Relaxed structures from a DFT study of the etch step *NiCl + *Cl → NiCl2(g) (the Ni is an adatom, and takes Cl from the terrace) on NiAl(110) with 4.3 Cl per nm² on its terrace

They can include metastable forms and reference structures, such as a clean host or a free molecule. Learned potentials proposed many of the starting structures, and made any amorphous part.

A slab (32 Al, 5 Cl and 33 Ni atoms), relaxed in r2SCAN+rVV10 with the first 32 atoms held:
70
Lattice="11.4299 0 0 -5.7149 8.0822 0 0 0 22.5" pbc="T T F"
Al 1.429 0 6
Al 4.286 0 6
Al 7.144 0 6
Al 10.001 0 6
Ni 0 2.021 6
Ni 2.857 2.021 6
Ni 5.715 2.021 6
Ni 8.572 2.021 6
Al -1.429 4.041 6
Al 1.429 4.041 6
Al 4.286 4.041 6
Al 7.144 4.041 6
Ni -2.857 6.062 6
Ni 0 6.062 6
Ni 2.857 6.062 6
Ni 5.715 6.062 6
Ni 0 0 8.021
Ni 2.857 0 8.021
Ni 5.715 0 8.021
Ni 8.572 0 8.021
Al -1.429 2.021 8.021
Al 1.429 2.021 8.021
Al 4.286 2.021 8.021
Al 7.144 2.021 8.021
Ni -2.857 4.041 8.021
Ni 0 4.041 8.021
Ni 2.858 4.041 8.021
Ni 5.715 4.041 8.021
Al -4.286 6.062 8.021
Al -1.429 6.062 8.021
Al 1.429 6.062 8.021
Al 4.286 6.062 8.021
Al 1.429 0.01 9.978
Al 7.144 4.007 9.986
Al -1.436 4.052 9.995
Al 1.429 4.054 10.036
Al 4.294 4.052 9.995
Ni -2.883 6.065 10.034
Ni 5.741 6.065 10.033
Al -1.43 8.081 10.022
Al 4.288 8.081 10.022
Ni 0.015 2.009 10.058
Ni 2.843 2.009 10.058
Ni 5.674 2.016 10.091
Ni 8.613 2.016 10.091
Ni 0.033 6.08 10.073
Ni 2.824 6.08 10.073
Al 1.429 8.081 10.06
Ni 0.045 0.028 11.887
Ni 2.812 0.028 11.887
Ni -2.868 4.065 11.927
Ni -0.096 4.087 11.918
Ni 2.953 4.086 11.917
Ni 5.726 4.065 11.928
Al 7.144 1.946 12.007
Al -1.441 6.027 12.031
Al 4.299 6.027 12.031
Al 7.144 6.035 12.033
Ni -0.042 8.046 11.987
Ni 2.9 8.046 11.986
Al 1.429 2.143 12.13
Al -1.371 2.093 12.155
Al 4.229 2.093 12.156
Al 1.429 6.059 12.341
Ni 1.429 3.973 13.684
Cl 7.144 3.409 13.784
Cl -4.284 7.429 13.846
Cl 4.87 0.879 13.996
Cl 9.418 0.878 13.996
Cl 1.433 5.894 14.705

A slab (32 Al, 5 Cl and 33 Ni atoms), relaxed in r2SCAN+rVV10 with the first 32 atoms held:
70
Lattice="11.4299 0 0 -5.7149 8.0822 0 0 0 22.5" pbc="T T F"
Al 1.429 0 6
Al 4.286 0 6
Al 7.144 0 6
Al 10.001 0 6
Ni 0 2.021 6
Ni 2.857 2.021 6
Ni 5.715 2.021 6
Ni 8.572 2.021 6
Al -1.429 4.041 6
Al 1.429 4.041 6
Al 4.286 4.041 6
Al 7.144 4.041 6
Ni -2.857 6.062 6
Ni 0 6.062 6
Ni 2.857 6.062 6
Ni 5.715 6.062 6
Ni 0 0 8.021
Ni 2.857 0 8.021
Ni 5.715 0 8.021
Ni 8.572 0 8.021
Al -1.429 2.021 8.021
Al 1.429 2.021 8.021
Al 4.286 2.021 8.021
Al 7.144 2.021 8.021
Ni -2.857 4.041 8.021
Ni 0 4.041 8.021
Ni 2.858 4.041 8.021
Ni 5.715 4.041 8.021
Al -4.286 6.062 8.021
Al -1.429 6.062 8.021
Al 1.429 6.062 8.021
Al 4.286 6.062 8.021
Al 4.28 0.027 9.991
Al 7.124 -0.001 10.013
Ni -0.001 2.009 10.047
Al -1.44 4.041 9.977
Al 1.418 4.047 10.031
Al 4.314 4.073 10.011
Al 7.151 4.066 9.972
Ni -2.855 6.093 10.03
Ni 0.001 6.08 10.011
Al 1.435 0.036 10.053
Ni 2.866 2.042 10.077
Ni 5.707 2.031 10.065
Ni 8.569 2.019 10.061
Ni 2.842 6.079 10.086
Ni 5.735 6.087 10.117
Al 4.286 8.08 10.054
Ni -2.857 4.047 11.87
Ni -0.101 4.028 11.934
Ni 5.8 4.04 11.936
Ni 2.93 4.068 11.915
Ni -0.057 8.018 11.923
Ni 2.765 8.007 11.923
Ni 2.91 0.03 11.965
Ni 0.02 0.074 12.006
Al 7.138 1.99 12.029
Al -1.41 5.997 12.025
Al -1.445 2.057 12.114
Al 4.307 2.159 12.115
Al -4.22 6.177 12.086
Al 1.402 2.088 12.158
Al 1.376 5.978 12.176
Al 4.27 6.027 12.156
Ni 1.496 3.983 13.702
Cl 4.382 0.634 13.827
Cl 7.172 4.613 13.792
Cl 8.33 1.274 13.913
Cl 5.054 7.124 13.999
Cl 2.59 3.717 15.426

A slab (32 Al, 5 Cl and 33 Ni atoms), relaxed in r2SCAN+rVV10 with the first 32 atoms held:
70
Lattice="11.4299 0 0 -5.7149 8.0822 0 0 0 22.5" pbc="T T F"
Al 1.429 0 6
Al 4.286 0 6
Al 7.144 0 6
Al 10.001 0 6
Ni 0 2.021 6
Ni 2.857 2.021 6
Ni 5.715 2.021 6
Ni 8.572 2.021 6
Al -1.429 4.041 6
Al 1.429 4.041 6
Al 4.286 4.041 6
Al 7.144 4.041 6
Ni -2.857 6.062 6
Ni 0 6.062 6
Ni 2.857 6.062 6
Ni 5.715 6.062 6
Ni 0 0 8.021
Ni 2.857 0 8.021
Ni 5.715 0 8.021
Ni 8.572 0 8.021
Al -1.429 2.021 8.021
Al 1.429 2.021 8.021
Al 4.286 2.021 8.021
Al 7.144 2.021 8.021
Ni -2.857 4.041 8.021
Ni 0 4.041 8.021
Ni 2.858 4.041 8.021
Ni 5.715 4.041 8.021
Al -4.286 6.062 8.021
Al -1.429 6.062 8.021
Al 1.429 6.062 8.021
Al 4.286 6.062 8.021
Al 1.426 0.018 10.043
Al 4.282 0.027 9.98
Al 10.033 0.002 10.036
Ni 0.001 2.042 10.036
Ni 2.856 2.044 10.05
Ni 8.57 2.001 10.039
Al -1.43 4.036 10.037
Al 7.149 4.025 9.973
Ni 2.854 6.085 9.968
Al 1.425 8.08 10.015
Ni 5.718 2.031 10.082
Al 1.436 4.065 10.088
Al 4.256 4.065 10.058
Ni -2.859 6.069 10.086
Ni -0.042 6.073 10.065
Ni 5.762 6.052 10.063
Ni 2.932 0.033 11.914
Ni 5.683 0.014 11.915
Ni 8.503 4.026 11.905
Ni 5.772 4.054 11.905
Ni 0.026 0.061 12.038
Al 1.41 2.064 12.044
Ni -0.059 3.979 12.023
Al 1.389 6.111 11.989
Al 4.323 6.069 11.971
Ni 2.874 8.065 11.962
Al 7.192 1.899 12.096
Al 9.985 1.964 12.082
Al 4.272 2.137 12.054
Al -1.455 6.042 12.097
Al -4.259 6.109 12.107
Ni 2.844 4.064 12.189
Ni 2.869 6.287 13.677
Cl 4.255 0.68 13.837
Cl 7.078 3.445 13.822
Cl -0.692 5.085 14.017
Cl -4.965 7.038 14.056
Cl 2.934 4.337 14.536

A slab (32 Al, 5 Cl and 33 Ni atoms, net moment 0.4 μB), relaxed in r2SCAN+rVV10 with the first 32 atoms held:
70
Lattice="11.4299 0 0 -5.7149 8.0822 0 0 0 22.5" pbc="T T F"
Al 1.429 0 6
Al 4.286 0 6
Al 7.144 0 6
Al 10.001 0 6
Ni 0 2.021 6
Ni 2.857 2.021 6
Ni 5.715 2.021 6
Ni 8.572 2.021 6
Al -1.429 4.041 6
Al 1.429 4.041 6
Al 4.286 4.041 6
Al 7.144 4.041 6
Ni -2.857 6.062 6
Ni 0 6.062 6
Ni 2.857 6.062 6
Ni 5.715 6.062 6
Ni 0 0 8.021
Ni 2.857 0 8.021
Ni 5.715 0 8.021
Ni 8.572 0 8.021
Al -1.429 2.021 8.021
Al 1.429 2.021 8.021
Al 4.286 2.021 8.021
Al 7.144 2.021 8.021
Ni -2.857 4.041 8.021
Ni 0 4.041 8.021
Ni 2.858 4.041 8.021
Ni 5.715 4.041 8.021
Al -4.286 6.062 8.021
Al -1.429 6.062 8.021
Al 1.429 6.062 8.021
Al 4.286 6.062 8.021
Al 1.429 0.008 9.979
Al 4.285 -0.001 10.022
Al 10.002 -0.001 10.023
Al 7.144 4.008 9.987
Al -1.434 4.052 9.996
Al 1.429 4.054 10.03
Al 4.292 4.052 9.996
Ni -2.882 6.064 10.035
Ni 5.74 6.065 10.035
Al 7.144 0.001 10.061
Ni 0.015 2.009 10.058
Ni 2.842 2.009 10.059
Ni 5.672 2.018 10.092
Ni 8.616 2.017 10.092
Ni 0.035 6.081 10.072
Ni 2.823 6.081 10.072
Ni 0.045 0.027 11.888
Ni 2.813 0.027 11.887
Ni -2.864 4.066 11.927
Ni -0.081 4.089 11.915
Ni 2.939 4.089 11.915
Ni 5.722 4.066 11.927
Al 7.144 1.949 12.007
Al -1.437 6.026 12.031
Al 4.295 6.026 12.031
Al 7.143 6.035 12.033
Ni -0.043 8.049 11.988
Ni 2.9 8.049 11.987
Al 1.429 2.14 12.131
Al -1.368 2.096 12.156
Al 4.225 2.096 12.156
Al 1.429 6.065 12.348
Ni 1.429 3.97 13.699
Cl 7.144 3.414 13.782
Cl -4.285 7.424 13.848
Cl 4.87 0.884 13.996
Cl 9.42 0.883 13.996
Cl 1.429 5.899 14.713

A slab (32 Al, 3 Cl and 32 Ni atoms), relaxed in r2SCAN+rVV10 with the first 32 atoms held:
67
Lattice="11.4299 0 0 -5.7149 8.0822 0 0 0 22.5" pbc="T T F"
Al 1.429 0 6
Al 4.286 0 6
Al 7.144 0 6
Al 10.001 0 6
Ni 0 2.021 6
Ni 2.857 2.021 6
Ni 5.715 2.021 6
Ni 8.572 2.021 6
Al -1.429 4.041 6
Al 1.429 4.041 6
Al 4.286 4.041 6
Al 7.144 4.041 6
Ni -2.857 6.062 6
Ni 0 6.062 6
Ni 2.857 6.062 6
Ni 5.715 6.062 6
Ni 0 0 8.021
Ni 2.857 0 8.021
Ni 5.715 0 8.021
Ni 8.572 0 8.021
Al -1.429 2.021 8.021
Al 1.429 2.021 8.021
Al 4.286 2.021 8.021
Al 7.144 2.021 8.021
Ni -2.857 4.041 8.021
Ni 0 4.041 8.021
Ni 2.858 4.041 8.021
Ni 5.715 4.041 8.021
Al -4.286 6.062 8.021
Al -1.429 6.062 8.021
Al 1.429 6.062 8.021
Al 4.286 6.062 8.021
Al 4.277 0.01 10.024
Al 10.01 0.011 10.024
Ni -0.003 2.03 10.024
Ni 2.862 2.03 10.023
Al 7.144 4.042 10.013
Al -1.436 4.065 10.03
Al 1.429 4.064 9.992
Al 4.293 4.065 10.028
Ni -2.868 6.074 10.033
Ni -0.003 6.085 10.03
Ni 2.861 6.086 10.03
Ni 5.726 6.074 10.031
Al 1.429 0.022 10.058
Ni 5.695 2.029 10.078
Ni 8.591 2.029 10.078
Al 1.429 8.077 10.058
Ni 0.058 4.076 11.919
Ni 2.802 4.077 11.92
Ni 2.869 0.007 11.99
Ni 11.418 0.007 11.989
Al 7.143 1.927 12.022
Ni -2.887 4.084 11.976
Ni 5.739 4.083 11.972
Ni -0.043 8.054 11.985
Ni 2.9 8.055 11.985
Al 1.429 2.064 12.074
Al -1.374 2.161 12.073
Al 4.231 2.16 12.075
Al -1.422 5.99 12.067
Al 4.28 5.992 12.067
Al 1.429 6.085 12.144
Al -4.287 6.157 12.071
Cl 7.148 3.313 13.847
Cl 4.369 0.7 13.858
Cl 9.92 0.703 13.856

A molecule (2 Cl and 1 Ni atoms, net moment 2 μB), relaxed in r2SCAN+rVV10:
3
pbc="F F F"
Ni 0 0.002 0
Cl 2.037 -0.035 -0.104
Cl -2.037 0.033 0.104

A slab (32 Al, 5 Cl and 33 Ni atoms, net moment 1.1 μB), relaxed in r2SCAN+rVV10 with the first 32 atoms held:
70
Lattice="11.4299 0 0 -5.7149 8.0822 0 0 0 22.5" pbc="T T F"
Al 1.429 0 6
Al 4.286 0 6
Al 7.144 0 6
Al 10.001 0 6
Ni 0 2.021 6
Ni 2.857 2.021 6
Ni 5.715 2.021 6
Ni 8.572 2.021 6
Al -1.429 4.041 6
Al 1.429 4.041 6
Al 4.286 4.041 6
Al 7.144 4.041 6
Ni -2.857 6.062 6
Ni 0 6.062 6
Ni 2.857 6.062 6
Ni 5.715 6.062 6
Ni 0 0 8.021
Ni 2.857 0 8.021
Ni 5.715 0 8.021
Ni 8.572 0 8.021
Al -1.429 2.021 8.021
Al 1.429 2.021 8.021
Al 4.286 2.021 8.021
Al 7.144 2.021 8.021
Ni -2.857 4.041 8.021
Ni 0 4.041 8.021
Ni 2.858 4.041 8.021
Ni 5.715 4.041 8.021
Al -4.286 6.062 8.021
Al -1.429 6.062 8.021
Al 1.429 6.062 8.021
Al 4.286 6.062 8.021
Al 1.429 0.008 10.039
Ni 5.732 2.015 10.021
Ni 8.555 2.015 10.021
Al -1.439 4.023 10.017
Al 1.429 4.023 9.994
Al 4.297 4.023 10.017
Al 7.144 4.047 10.002
Al -1.414 8.075 9.995
Al 4.272 8.075 9.995
Ni 0.012 2.001 10.064
Ni 2.845 2.001 10.064
Ni -2.832 6.059 10.064
Ni 0.023 6.055 10.071
Ni 2.835 6.056 10.071
Ni 5.69 6.059 10.065
Al 1.429 8.067 10.061
Ni 2.913 0.042 11.929
Ni 11.375 0.042 11.929
Ni 0.039 4.008 11.911
Ni 2.818 4.008 11.911
Ni 5.675 0.006 11.96
Ni 8.612 0.006 11.959
Al -1.448 2.104 12.047
Al 4.305 2.104 12.047
Ni 5.762 4.009 11.965
Ni 8.526 4.009 11.965
Al -4.286 6.173 11.995
Al 7.144 1.923 12.07
Al -1.394 5.927 12.062
Al 4.251 5.927 12.062
Al 1.429 1.993 12.294
Al 1.429 6.033 12.253
Cl 7.144 4.8 13.826
Cl -1.595 7.418 13.812
Cl 4.453 7.418 13.813
Ni 1.429 3.999 13.952
Cl 1.43 6.082 14.619
Cl 1.43 1.917 14.653

A slab (32 Al, 5 Cl and 33 Ni atoms, net moment 1 μB), relaxed in r2SCAN+rVV10 with the first 32 atoms held:
70
Lattice="11.4299 0 0 -5.7149 8.0822 0 0 0 22.5" pbc="T T F"
Al 1.429 0 6
Al 4.286 0 6
Al 7.144 0 6
Al 10.001 0 6
Ni 0 2.021 6
Ni 2.857 2.021 6
Ni 5.715 2.021 6
Ni 8.572 2.021 6
Al -1.429 4.041 6
Al 1.429 4.041 6
Al 4.286 4.041 6
Al 7.144 4.041 6
Ni -2.857 6.062 6
Ni 0 6.062 6
Ni 2.857 6.062 6
Ni 5.715 6.062 6
Ni 0 0 8.021
Ni 2.857 0 8.021
Ni 5.715 0 8.021
Ni 8.572 0 8.021
Al -1.429 2.021 8.021
Al 1.429 2.021 8.021
Al 4.286 2.021 8.021
Al 7.144 2.021 8.021
Ni -2.857 4.041 8.021
Ni 0 4.041 8.021
Ni 2.858 4.041 8.021
Ni 5.715 4.041 8.021
Al -4.286 6.062 8.021
Al -1.429 6.062 8.021
Al 1.429 6.062 8.021
Al 4.286 6.062 8.021
Al 4.274 0.016 10.007
Al 10.015 0.014 10.007
Ni 0.034 2.015 10.043
Al 7.134 4.048 9.99
Al -1.463 4.053 10.003
Al 1.455 4.073 9.959
Al 4.29 4.066 10.027
Ni 2.868 6.093 10.025
Ni 5.732 6.077 10.032
Al 1.421 8.064 10.039
Al 1.441 0.011 10.074
Ni 2.833 2.032 10.089
Ni 5.693 2.028 10.064
Ni 8.569 2.015 10.052
Ni -2.842 6.069 10.084
Ni -0.034 6.075 10.086
Ni 0.048 3.993 11.785
Ni 2.792 4.076 11.926
Ni 8.495 4.069 11.934
Ni -0.04 8.051 11.938
Al 7.136 1.916 12.007
Al -1.407 2.138 12.018
Ni 5.757 4.085 11.961
Ni -2.791 8.06 11.989
Ni 2.895 8.055 11.952
Ni 5.681 8.076 11.979
Al 4.257 2.173 12.059
Al 4.285 5.983 12.057
Al 1.456 6.085 12.14
Al -4.287 6.165 12.079
Al 1.434 2.034 12.279
Al -1.393 5.933 12.266
Cl 4.39 0.704 13.802
Cl 9.912 0.695 13.814
Cl 7.206 3.322 13.823
Ni 0.996 4.374 13.879
Cl -0.783 5.585 14.538
Cl 1.509 2.313 14.617

A slab (32 Al, 5 Cl and 33 Ni atoms, net moment 1 μB), relaxed in r2SCAN+rVV10 with the first 32 atoms held:
70
Lattice="11.4299 0 0 -5.7149 8.0822 0 0 0 22.5" pbc="T T F"
Al 1.429 0 6
Al 4.286 0 6
Al 7.144 0 6
Al 10.001 0 6
Ni 0 2.021 6
Ni 2.857 2.021 6
Ni 5.715 2.021 6
Ni 8.572 2.021 6
Al -1.429 4.041 6
Al 1.429 4.041 6
Al 4.286 4.041 6
Al 7.144 4.041 6
Ni -2.857 6.062 6
Ni 0 6.062 6
Ni 2.857 6.062 6
Ni 5.715 6.062 6
Ni 0 0 8.021
Ni 2.857 0 8.021
Ni 5.715 0 8.021
Ni 8.572 0 8.021
Al -1.429 2.021 8.021
Al 1.429 2.021 8.021
Al 4.286 2.021 8.021
Al 7.144 2.021 8.021
Ni -2.857 4.041 8.021
Ni 0 4.041 8.021
Ni 2.858 4.041 8.021
Ni 5.715 4.041 8.021
Al -4.286 6.062 8.021
Al -1.429 6.062 8.021
Al 1.429 6.062 8.021
Al 4.286 6.062 8.021
Ni 8.553 1.995 9.998
Al -1.425 4.018 10.005
Al 1.419 4.003 10.027
Al 4.31 4.022 9.977
Al 7.14 4.018 9.991
Ni -2.891 6.053 10.018
Al -4.288 8.07 9.998
Al 1.429 8.052 10.001
Ni -0.006 1.995 10.088
Ni 2.893 1.994 10.086
Ni 5.699 1.981 10.067
Ni 0.024 6.034 10.05
Ni 2.876 6.045 10.07
Ni 5.708 6.053 10.082
Al -1.425 8.051 10.052
Al 4.274 8.065 10.052
Ni 2.822 0.012 11.937
Ni 5.757 0.011 11.938
Ni 2.958 4.028 11.863
Ni 5.71 4.009 11.911
Ni 8.581 4.014 11.891
Ni -5.703 8.066 11.911
Ni 8.527 0.005 11.956
Ni -0.078 4.041 11.974
Al -1.452 6.035 12.026
Al 9.947 1.969 12.094
Al 1.444 2.071 12.088
Al 7.164 2.091 12.064
Al 1.437 5.923 12.072
Al 7.158 5.921 12.118
Al 4.305 1.983 12.289
Al 4.297 6.038 12.251
Cl 1.302 7.428 13.815
Cl -4.2 7.512 13.802
Ni 4.289 3.989 13.944
Cl 0.456 2.863 14.01
Cl 4.266 1.914 14.64
Cl 4.285 6.066 14.61
